Relaxed crystal structures

Au2ZrIn (Fm-3m), no spin, relaxed in r2SCAN:
{"group": "Fm-3m", "cell": {"a": 6.77}, "sites": [["Au", "8c", 0.25, 0.25, 0.25], ["Zr", "4a", 0, 0, 0], ["In", "4b", 0.5, 0.5, 0.5]]}

Au2ZrAl (Pmmn), relaxed in r2SCAN:
{"group": "Pmmn", "origin": 2, "cell": {"a": 4.661, "b": 6.605, "c": 4.688}, "sites": [["Zr", "2a", 0.25, 0.25, 0.2648], ["Al", "2b", 0.25, 0.75, 0.2553], ["Au", "4e", 0.25, 0.0007, 0.7684]]}
